Relaxed surfaces of AgInCdS3 (C2221)

Miller indices refer to the conventional cell with roughly a = 17.2 Å, b = 5.8 Å, c = 5.8 Å. A slab's termination, or an adsorbate's site, needn't be the most stable one. Unless it was free, the lattice is the bulk crystal's, which may come from another functional.

A (310) slab (6 Ag, 6 Cd, 6 In and 18 S atoms), relaxed in r2SCAN+rVV10:
36
Lattice="5.8295 0 0 0 12.3015 0 0 0 24.7004" pbc="T T F"
S 1.52 9.099 6.723
S 1.348 4.867 7.138
S 1.536 0.789 7.225
Ag 2.454 7.041 7.681
In 2.578 10.944 7.733
Cd 2.634 2.931 7.907
Ag 0.354 8.95 8.929
Cd 5.822 0.764 9.235
In 0.07 5.011 9.201
S 4.446 7.012 9.252
S 4.435 10.942 9.315
S 4.544 2.919 9.464
S 1.579 8.943 11.205
S 1.503 4.938 11.254
In 3.006 6.908 11.27
S 1.444 0.708 11.36
Ag 2.866 2.805 11.425
Cd 3.028 11.027 11.464
Cd 0.113 8.886 13.236
Ag 5.781 4.805 13.275
S 4.358 6.903 13.34
In 0.091 0.703 13.431
S 4.418 2.672 13.447
S 4.494 10.969 13.495
S 1.629 4.692 15.236
S 1.531 0.599 15.449
S 1.521 8.97 15.386
In 2.984 2.599 15.5
Cd 2.907 6.847 15.466
Ag 3.269 10.963 15.772
Cd 5.549 4.68 16.793
Ag 5.369 0.57 17.019
In 5.493 8.968 16.967
S 4.451 6.822 17.475
S 4.262 2.744 17.562
S 4.435 10.813 17.978

A (310) slab (6 Ag, 6 Cd, 6 In and 18 S atoms), relaxed in r2SCAN+rVV10:
36
Lattice="5.8295 0 0 0 12.3015 0 0 0 24.7136" pbc="T T F"
S 4.569 2.863 6.881
S 4.214 11.067 6.957
S 4.38 6.83 7.286
Cd 5.501 0.687 7.676
Ag 5.401 9.111 7.757
In 5.534 4.787 7.898
Ag 3.197 2.696 8.974
Cd 3.035 11.007 9.133
S 1.654 4.777 9.341
In 2.919 6.938 9.269
S 1.526 8.942 9.31
S 1.51 0.78 9.368
S 4.427 2.67 11.273
Ag 0.044 4.774 11.349
S 4.367 6.824 11.288
Cd 0.008 8.899 11.348
S 4.449 11.01 11.306
In 0.103 0.689 11.411
In 3.018 2.674 13.302
S 1.512 0.693 13.44
S 1.534 4.654 13.407
Cd 2.923 6.765 13.366
S 1.453 8.841 13.425
Ag 2.959 10.89 13.364
S 4.424 2.582 15.345
S 4.44 6.722 15.403
In 0.004 8.726 15.445
S 4.569 10.887 15.372
Cd 0.12 4.657 15.581
Ag 0.283 0.667 15.739
In 2.619 10.877 16.816
Cd 2.586 2.676 17.038
Ag 2.487 6.553 16.956
S 1.465 8.834 17.427
S 1.655 0.5 17.833
S 1.299 4.597 17.756

A (110) slab (4 Ag, 4 Cd, 4 In and 12 S atoms), relaxed in r2SCAN+rVV10:
24
Lattice="5.8295 0 0 0 9.036 0 0 0 24.6184" pbc="T T F"
S 1.278 5.883 7.03
S 4.159 8.435 8.018
Ag 0.006 1.04 8.256
Cd 2.713 4.671 8.486
In 0.041 6.802 8.859
S 1.777 2.322 9.13
In 2.987 0.3 10.003
S 4.575 4.986 10.045
S 1.364 7.671 10.829
Cd 0.056 2.986 10.919
Ag 2.893 5.88 11.726
S 4.388 1.177 11.843
S 1.473 4.004 12.776
Ag 5.808 8.336 12.892
Cd 2.97 2.195 13.7
S 4.278 6.546 13.79
S 1.66 0.194 14.574
In 0.073 4.88 14.616
S 4.691 2.858 15.488
In 2.956 7.415 15.759
Cd 5.627 0.51 16.132
Ag 2.92 4.141 16.362
S 1.244 5.781 16.6
S 4.192 8.334 17.588

A (011) slab (10 Ag, 10 Cd, 10 In and 30 S atoms), relaxed in r2SCAN+rVV10:
60
Lattice="8.2959 0 0 0 17.081 0 0 0 22.8101" pbc="T T F"
S 8.15 2.874 6.742
S 4.109 8.546 6.734
S 3.939 14.272 7.146
S 8.229 14.311 7.195
S 4.067 2.807 7.347
S 8.2 8.498 7.307
Cd 1.834 3.89 7.687
Cd 6.246 4.001 7.734
In 6.024 9.504 7.737
Ag 2.175 9.575 7.79
Ag 6.06 15.307 7.823
In 1.958 15.405 7.865
Ag 8.122 1.834 9.01
Ag 4.035 7.491 9.009
Cd 8.133 12.865 9.248
S 2.037 5.804 9.293
S 6.072 11.38 9.301
Cd 4.045 12.903 9.259
S 1.893 0.219 9.393
S 6.139 0.161 9.414
In 4.049 1.47 9.411
S 6.119 5.884 9.369
In 8.265 7.146 9.362
S 1.952 11.449 9.409
S 8.18 2.911 11.358
Cd 1.945 4.404 11.405
Cd 6.093 4.372 11.405
S 3.951 8.535 11.372
S 8.235 8.535 11.438
Ag 6.093 9.923 11.405
In 1.945 10.006 11.405
S 4.09 14.301 11.417
S 8.096 14.301 11.393
Ag 1.945 15.682 11.405
In 6.093 15.767 11.405
S 4.006 2.911 11.452
S 1.998 0.219 13.417
S 6.047 0.161 13.396
In 8.137 1.47 13.399
S 6.066 5.884 13.441
In 3.921 7.146 13.448
S 1.938 11.449 13.401
S 1.853 5.804 13.517
S 6.114 11.38 13.509
Cd 4.053 12.865 13.562
Cd 8.141 12.903 13.551
Ag 4.064 1.834 13.8
Ag 8.151 7.491 13.802
In 1.933 15.405 14.946
Ag 1.715 9.575 15.02
Ag 6.126 15.307 14.987
Cd 2.057 3.89 15.123
Cd 5.94 4.001 15.076
In 6.162 9.504 15.073
S 8.119 2.807 15.463
S 3.986 8.498 15.503
S 3.957 14.311 15.615
S 8.247 14.272 15.664
S 4.036 2.874 16.068
S 8.077 8.546 16.076

A (201) slab (6 Ag, 6 Cd, 6 In and 18 S atoms), relaxed in r2SCAN+rVV10 with the first 14 atoms held:
36
Lattice="5.9024 0 0 -2.9512 10.3404 0 0 0 28.3672" pbc="T T F"
Ag 2.951 2.35 11.538
S 1.457 4.346 12.015
Cd 2.951 6.372 12.321
S 1.494 8.389 12.784
In 0 0.013 13.132
S 4.467 1.984 13.552
In 0 3.954 13.971
S -1.457 5.919 14.319
Cd 0 7.936 14.783
S -1.494 9.962 15.089
Ag 2.951 1.618 15.566
S 1.435 3.627 15.959
Ag 2.951 5.636 16.352
S 1.457 7.632 16.83
S 1.53 1.003 7.143
S 1.467 5.195 7.918
Cd 2.586 2.943 8.077
S 1.413 9.166 8.479
In 2.585 7.117 8.843
In 0.074 0.663 8.997
S 4.541 2.657 9.58
Cd -0.016 4.718 9.948
S -1.429 6.822 10.329
Ag 0.19 8.916 10.663
S 1.389 0.356 11.13
Cd 2.97 9.601 17.129
S 4.569 1.376 17.543
In 0.048 3.405 18.026
S -1.426 5.355 18.369
In 0.112 7.254 18.898
Cd 2.694 1.275 19.107
S -1.306 9.322 19.073
Ag 2.545 5.273 19.928
S 1.348 3.027 20.057
Ag 2.894 8.269 20.317
S 1.118 6.959 21.082
